Relaxed structures: Pnma SnSe(100) on F-43m GaAs(111)B

6 cells of SnSe(100) on 8 of GaAs(111)B, with [010] along [10-1]; the film is strained by +0.1% and −2.9% in the plane and +0.7% along its normal. The learned potential PET-MAD placed the film on the substrate, for up to three pairs of terminations. DFT then relaxed up to 6 Å on each side of the interface, with the rest of the substrate held and the rest of the film rigid, and the same atoms of each slab alone.

The interface (56 As, 56 Ga, 48 Se and 48 Sn atoms), relaxed in r2SCAN+rVV10:
208
Lattice="7.9899 0 0 0 13.8389 0 0 0 57.6" pbc="T T F"
Ga 3.992 2.481 7.118
Ga 2.153 5.671 7.114
Ga 5.836 5.673 7.118
Ga 7.987 9.4 7.118
Ga 1.841 12.592 7.118
Ga 6.148 12.59 7.114
As 7.987 0.291 7.202
As 1.741 3.31 7.199
As 6.244 3.308 7.2
As 3.992 7.21 7.202
As 2.249 10.227 7.2
As 5.736 10.229 7.199
As 0 6.915 7.262
As 3.995 13.834 7.262
Ga 0.002 0.004 9.683
Ga 1.993 3.455 9.68
Ga 5.999 3.454 9.683
Ga 3.997 6.924 9.683
Ga 2.004 10.374 9.683
Ga 5.988 10.374 9.68
Ga 3.998 -0.001 9.758
Ga 0.003 6.918 9.758
As 1.993 1.155 10.547
As 6.001 1.155 10.548
As 0.002 4.604 10.547
As 3.996 4.611 10.537
As 2.006 8.074 10.548
As 5.988 8.075 10.547
As 0.001 11.53 10.537
As 3.997 11.524 10.547
Ga 1.998 1.153 12.984
Ga 5.992 1.153 12.984
Ga 0 4.613 12.984
Ga 3.995 4.613 12.984
Ga 1.998 8.073 12.984
Ga 5.992 8.073 12.984
Ga 0 11.532 12.984
Ga 3.995 11.532 12.984
As 0 2.307 13.8
As 3.995 2.307 13.8
As 1.998 5.766 13.8
As 5.992 5.766 13.8
As 0 9.226 13.8
As 3.995 9.226 13.8
As 1.998 12.686 13.8
As 5.992 12.686 13.8
Ga 0 2.307 16.246
Ga 3.995 2.307 16.246
Ga 1.998 5.766 16.246
Ga 5.992 5.766 16.246
Ga 0 9.226 16.246
Ga 3.995 9.226 16.246
Ga 1.998 12.686 16.246
Ga 5.992 12.686 16.246
As 0 0 17.062
As 3.995 0 17.062
As 1.998 3.46 17.062
As 5.992 3.46 17.062
As 0 6.919 17.062
As 3.995 6.919 17.062
As 1.998 10.379 17.062
As 5.992 10.379 17.062
Ga 0 0 19.508
Ga 3.995 0 19.508
Ga 1.998 3.46 19.508
Ga 5.992 3.46 19.508
Ga 0 6.919 19.508
Ga 3.995 6.919 19.508
Ga 1.998 10.379 19.508
Ga 5.992 10.379 19.508
As 1.998 1.153 20.323
As 5.992 1.153 20.323
As 0 4.613 20.323
As 3.995 4.613 20.323
As 1.998 8.073 20.323
As 5.992 8.073 20.323
As 0 11.532 20.323
As 3.995 11.532 20.323
Ga 1.998 1.153 22.77
Ga 5.992 1.153 22.77
Ga 0 4.613 22.77
Ga 3.995 4.613 22.77
Ga 1.998 8.073 22.77
Ga 5.992 8.073 22.77
Ga 0 11.532 22.77
Ga 3.995 11.532 22.77
As 3.998 2.307 23.587
As 7.982 2.312 23.616
As 2.001 5.763 23.562
As 5.988 5.762 23.568
As 3.995 9.231 23.585
As 7.988 9.216 23.627
As 2.002 12.688 23.57
As 5.995 12.692 23.564
Ga 4.036 2.271 26.036
Ga 2.112 5.787 25.998
Ga 5.842 5.759 26.005
Ga 3.918 9.116 26.033
Ga 1.942 12.677 26.003
Ga 5.957 12.722 25.995
Ga 7.927 2.339 26.086
Ga 0.046 9.234 26.106
As 5.953 10.388 26.75
As 2.02 3.431 26.791
As 7.969 6.825 26.757
As 7.96 0.015 26.901
As 2.01 10.406 26.918
As 3.96 13.836 26.893
As 5.933 3.485 26.976
As 3.981 6.922 27.063
Ga 0.132 6.015 29.026
Ga 5.957 10.62 29.134
Sn 5.318 0.356 29.3
Sn 1.349 13.835 29.314
Sn 1.814 3.943 29.41
Sn 2.183 9.724 29.644
Sn 6.013 4.339 29.73
Se 0.035 11.49 30.203
Se 4.104 11.81 30.219
Se 7.96 2.247 30.273
Se 3.975 2.631 30.348
Se 4.089 6.546 30.467
Sn 5.833 8.42 30.537
Se 0.286 7.534 30.808
Se 6.012 0.11 32.598
Se 2.031 13.817 32.614
Se 2.004 4.548 32.69
Se 6.122 4.506 32.708
Se 2.125 9.497 32.797
Se 5.957 9.347 32.967
Sn 0.102 11.203 33.111
Sn 4.021 11.348 33.127
Sn 0.051 1.792 33.167
Sn 4.037 6.241 33.191
Sn 4.003 1.714 33.326
Sn 0.084 6.237 33.436
Sn 2.035 3.07 35.826
Sn 6.03 3.07 35.826
Sn 2.035 7.683 35.826
Sn 6.03 7.683 35.826
Sn 2.035 12.296 35.826
Sn 6.03 12.296 35.826
Se 0.034 0.292 36.179
Se 4.029 0.292 36.179
Se 0.034 4.905 36.179
Se 4.029 4.905 36.179
Se 0.034 9.518 36.179
Se 4.029 9.518 36.179
Se 2.029 2.596 38.567
Se 6.024 2.596 38.567
Se 2.029 7.21 38.567
Se 6.024 7.21 38.567
Se 2.029 11.822 38.567
Se 6.024 11.822 38.567
Sn 0.032 0.759 38.92
Sn 4.027 0.759 38.92
Sn 0.032 5.372 38.92
Sn 4.027 5.372 38.92
Sn 0.032 9.985 38.92
Sn 4.027 9.985 38.92
Sn 2.025 4.256 41.609
Sn 6.02 4.256 41.609
Sn 2.025 8.869 41.609
Sn 6.02 8.869 41.609
Sn 2.025 13.482 41.609
Sn 6.02 13.482 41.609
Se 0.03 2.422 41.967
Se 4.025 2.422 41.967
Se 0.03 7.035 41.967
Se 4.025 7.035 41.967
Se 0.03 11.648 41.967
Se 4.025 11.648 41.967
Se 2.031 0.117 44.349
Se 6.026 0.117 44.349
Se 2.031 4.73 44.349
Se 6.026 4.73 44.349
Se 2.031 9.343 44.349
Se 6.026 9.343 44.349
Sn 0.033 1.953 44.707
Sn 4.028 1.953 44.707
Sn 0.033 6.566 44.707
Sn 4.028 6.566 44.707
Sn 0.033 11.179 44.707
Sn 4.028 11.179 44.707
Sn 2.028 3.028 47.447
Sn 6.023 3.028 47.447
Sn 2.028 7.641 47.447
Sn 6.023 7.641 47.447
Sn 2.028 12.254 47.447
Sn 6.023 12.254 47.447
Se 0.033 0.275 47.759
Se 4.028 0.275 47.759
Se 0.033 4.888 47.759
Se 4.028 4.888 47.759
Se 0.033 9.501 47.759
Se 4.028 9.501 47.759
Se 2.031 2.577 50.152
Se 6.026 2.577 50.152
Se 2.031 7.19 50.152
Se 6.026 7.19 50.152
Se 2.031 11.803 50.152
Se 6.026 11.803 50.152
Sn 0.032 0.712 50.476
Sn 4.027 0.712 50.476
Sn 0.032 5.325 50.476
Sn 4.027 5.325 50.476
Sn 0.032 9.938 50.476
Sn 4.027 9.938 50.476

The strained slab of Pnma SnSe(100) alone (48 Se and 48 Sn atoms), relaxed in r2SCAN+rVV10:
96
Lattice="7.9899 0 0 0 13.8389 0 0 0 33.6" pbc="T T F"
Sn 2.029 4.304 6.613
Sn 6.024 4.305 6.613
Sn 2.028 8.918 6.613
Sn 6.024 8.918 6.613
Sn 2.029 13.531 6.612
Sn 6.023 13.53 6.612
Se 0.031 2.43 6.924
Se 4.027 2.43 6.925
Se 0.031 7.043 6.925
Se 4.026 7.043 6.926
Se 0.032 11.656 6.925
Se 4.025 11.656 6.924
Se 2.029 0.119 9.304
Se 6.024 0.12 9.304
Se 2.03 4.733 9.304
Se 6.025 4.732 9.305
Se 2.03 9.345 9.305
Se 6.024 9.345 9.305
Sn 0.032 1.992 9.633
Sn 4.027 1.992 9.634
Sn 0.032 6.605 9.634
Sn 4.028 6.605 9.634
Sn 0.032 11.218 9.634
Sn 4.027 11.218 9.633
Sn 2.039 3.055 12.364
Sn 6.034 3.055 12.364
Sn 2.039 7.668 12.364
Sn 6.034 7.668 12.364
Sn 2.039 12.281 12.364
Sn 6.034 12.281 12.364
Se 0.039 0.277 12.716
Se 4.034 0.277 12.716
Se 0.039 4.89 12.716
Se 4.034 4.89 12.716
Se 0.039 9.503 12.716
Se 4.034 9.503 12.716
Se 2.033 2.582 15.105
Se 6.028 2.582 15.105
Se 2.033 7.195 15.105
Se 6.028 7.195 15.105
Se 2.033 11.808 15.105
Se 6.028 11.808 15.105
Sn 0.036 0.744 15.457
Sn 4.031 0.744 15.457
Sn 0.036 5.357 15.457
Sn 4.031 5.357 15.457
Sn 0.036 9.97 15.457
Sn 4.031 9.97 15.457
Sn 2.029 4.241 18.146
Sn 6.024 4.241 18.146
Sn 2.029 8.854 18.146
Sn 6.024 8.854 18.146
Sn 2.029 13.467 18.146
Sn 6.024 13.467 18.146
Se 0.035 2.407 18.505
Se 4.029 2.407 18.505
Se 0.035 7.02 18.505
Se 4.029 7.02 18.505
Se 0.035 11.633 18.505
Se 4.029 11.633 18.505
Se 2.035 0.102 20.887
Se 6.03 0.102 20.887
Se 2.035 4.715 20.887
Se 6.03 4.715 20.887
Se 2.035 9.328 20.887
Se 6.03 9.328 20.887
Sn 0.037 1.938 21.244
Sn 4.032 1.938 21.244
Sn 0.037 6.551 21.244
Sn 4.032 6.551 21.244
Sn 0.037 11.164 21.244
Sn 4.032 11.164 21.244
Sn 2.033 3.013 23.984
Sn 6.028 3.013 23.984
Sn 2.033 7.626 23.984
Sn 6.028 7.626 23.984
Sn 2.033 12.239 23.984
Sn 6.028 12.239 23.984
Se 0.037 0.261 24.297
Se 4.032 0.261 24.297
Se 0.037 4.873 24.297
Se 4.032 4.873 24.297
Se 0.037 9.486 24.297
Se 4.032 9.486 24.297
Se 2.035 2.562 26.69
Se 6.03 2.562 26.69
Se 2.035 7.175 26.69
Se 6.03 7.175 26.69
Se 2.035 11.788 26.69
Se 6.03 11.788 26.69
Sn 0.037 0.697 27.014
Sn 4.031 0.697 27.014
Sn 0.037 5.31 27.014
Sn 4.031 5.31 27.014
Sn 0.037 9.923 27.014
Sn 4.031 9.923 27.014

The interface (56 As, 56 Ga, 48 Se and 48 Sn atoms), relaxed in r2SCAN+rVV10:
208
Lattice="7.9899 0 0 0 13.8389 0 0 0 60.48" pbc="T T F"
As 5.987 5.761 7.287
As 1.992 12.681 7.287
Ga 5.987 3.704 8.845
Ga 1.992 10.624 8.845
Ga 4.208 6.794 8.854
Ga 7.767 6.79 8.856
Ga 0.213 13.713 8.854
Ga 3.772 13.71 8.856
As 5.984 1.148 9.374
As 1.989 8.068 9.374
Ga 1.994 3.463 9.729
Ga 5.989 10.382 9.729
As 1.994 1.129 9.994
As 4.017 4.624 9.997
As 7.96 4.619 9.994
As 5.988 8.049 9.994
As 0.022 11.543 9.997
As 3.965 11.538 9.994
Ga 5.992 1.155 12.091
Ga 1.997 8.075 12.091
Ga 1.997 1.166 12.415
Ga 0.011 4.606 12.415
Ga 3.985 4.607 12.419
Ga 5.992 8.085 12.415
Ga 4.006 11.526 12.415
Ga 7.98 11.526 12.419
As 0 2.307 13.15
As 3.995 2.307 13.15
As 1.998 5.766 13.15
As 5.992 5.766 13.15
As 0 9.226 13.15
As 3.995 9.226 13.15
As 1.998 12.686 13.15
As 5.992 12.686 13.15
Ga 0 2.307 15.596
Ga 3.995 2.307 15.596
Ga 1.998 5.766 15.596
Ga 5.992 5.766 15.596
Ga 0 9.226 15.596
Ga 3.995 9.226 15.596
Ga 1.998 12.686 15.596
Ga 5.992 12.686 15.596
As 0 0 16.412
As 3.995 0 16.412
As 1.998 3.46 16.412
As 5.992 3.46 16.412
As 0 6.919 16.412
As 3.995 6.919 16.412
As 1.998 10.379 16.412
As 5.992 10.379 16.412
Ga 0 0 18.858
Ga 3.995 0 18.858
Ga 1.998 3.46 18.858
Ga 5.992 3.46 18.858
Ga 0 6.919 18.858
Ga 3.995 6.919 18.858
Ga 1.998 10.379 18.858
Ga 5.992 10.379 18.858
As 1.998 1.153 19.673
As 5.992 1.153 19.673
As 0 4.613 19.673
As 3.995 4.613 19.673
As 1.998 8.073 19.673
As 5.992 8.073 19.673
As 0 11.532 19.673
As 3.995 11.532 19.673
Ga 1.998 1.153 22.12
Ga 5.992 1.153 22.12
Ga 0 4.613 22.12
Ga 3.995 4.613 22.12
Ga 1.998 8.073 22.12
Ga 5.992 8.073 22.12
Ga 0 11.532 22.12
Ga 3.995 11.532 22.12
As 0 2.307 22.935
As 3.995 2.307 22.935
As 1.998 5.766 22.935
As 5.992 5.766 22.935
As 0 9.226 22.935
As 3.995 9.226 22.935
As 1.998 12.686 22.935
As 5.992 12.686 22.935
Ga 3.992 2.312 25.398
Ga 7.987 2.306 25.397
Ga 2.007 5.777 25.392
Ga 5.976 5.777 25.393
Ga 3.993 9.203 25.377
Ga 7.987 9.224 25.394
Ga 1.98 12.706 25.39
Ga 6.003 12.705 25.39
As 7.986 0.012 26.198
As 1.981 3.474 26.23
As 6.003 3.474 26.231
As 3.991 6.923 26.187
As 7.986 6.899 26.232
As 2.022 10.398 26.187
As 5.963 10.397 26.188
As 3.991 13.826 26.237
Ga 3.987 0.568 28.613
Ga 2.435 3.268 28.629
Ga 5.544 3.269 28.629
Ga 3.987 6.955 28.62
Ga 7.982 7.421 28.634
Ga 1.56 10.132 28.562
Ga 6.417 10.132 28.566
Ga 7.984 13.784 28.633
As 1.906 1.149 29.666
As 6.069 1.147 29.666
As 3.99 4.751 29.73
As 2.064 8.071 29.707
As 5.91 8.068 29.708
As 7.984 11.566 29.705
Sn 1.954 5.522 32.647
Sn 5.899 5.525 32.649
Sn 1.954 10.118 32.565
Sn 5.916 10.115 32.559
Sn 1.938 1.091 32.741
Sn 5.921 1.093 32.738
Se 3.928 13.041 32.818
Se 7.923 13.047 32.883
Se 7.922 3.607 32.963
Se 3.936 8.23 32.978
Se 7.929 8.294 32.958
Se 3.927 3.6 33.117
Se 1.937 10.673 35.286
Se 5.922 10.671 35.279
Se 1.922 6.025 35.351
Se 5.936 6.023 35.357
Se 1.93 1.404 35.532
Se 5.927 1.406 35.532
Sn 7.923 12.525 35.622
Sn 3.929 12.554 35.578
Sn 7.923 3.274 35.748
Sn 3.931 7.886 35.705
Sn 7.924 7.914 35.69
Sn 3.928 3.266 35.85
Sn 1.934 4.389 38.436
Sn 5.929 4.389 38.436
Sn 1.934 9.002 38.436
Sn 5.929 9.002 38.436
Sn 1.934 13.615 38.436
Sn 5.929 13.615 38.436
Se 3.928 1.612 38.789
Se 7.923 1.612 38.789
Se 3.928 6.225 38.789
Se 7.923 6.225 38.789
Se 3.928 10.838 38.789
Se 7.923 10.838 38.789
Se 1.928 3.916 41.177
Se 5.923 3.916 41.177
Se 1.928 8.529 41.177
Se 5.923 8.529 41.177
Se 1.928 13.142 41.177
Se 5.923 13.142 41.177
Sn 3.926 2.079 41.529
Sn 7.921 2.079 41.529
Sn 3.926 6.692 41.529
Sn 7.921 6.692 41.529
Sn 3.926 11.305 41.529
Sn 7.921 11.305 41.529
Sn 1.924 0.963 44.219
Sn 5.919 0.963 44.219
Sn 1.924 5.576 44.219
Sn 5.919 5.576 44.219
Sn 1.924 10.189 44.219
Sn 5.919 10.189 44.219
Se 3.924 3.742 44.577
Se 7.919 3.742 44.577
Se 3.924 8.355 44.577
Se 7.919 8.355 44.577
Se 3.924 12.968 44.577
Se 7.919 12.968 44.577
Se 1.93 1.436 46.959
Se 5.925 1.436 46.959
Se 1.93 6.049 46.959
Se 5.925 6.049 46.959
Se 1.93 10.662 46.959
Se 5.925 10.662 46.959
Sn 3.927 3.273 47.316
Sn 7.922 3.273 47.316
Sn 3.927 7.886 47.316
Sn 7.922 7.886 47.316
Sn 3.927 12.499 47.316
Sn 7.922 12.499 47.316
Sn 1.927 4.348 50.056
Sn 5.922 4.348 50.056
Sn 1.927 8.961 50.056
Sn 5.922 8.961 50.056
Sn 1.927 13.574 50.056
Sn 5.922 13.574 50.056
Se 3.927 1.595 50.369
Se 7.922 1.595 50.369
Se 3.927 6.208 50.369
Se 7.922 6.208 50.369
Se 3.927 10.821 50.369
Se 7.922 10.821 50.369
Se 1.93 3.897 52.762
Se 5.925 3.897 52.762
Se 1.93 8.509 52.762
Se 5.925 8.509 52.762
Se 1.93 13.122 52.762
Se 5.925 13.122 52.762
Sn 3.926 2.032 53.086
Sn 7.921 2.032 53.086
Sn 3.926 6.645 53.086
Sn 7.921 6.645 53.086
Sn 3.926 11.258 53.086
Sn 7.921 11.258 53.086
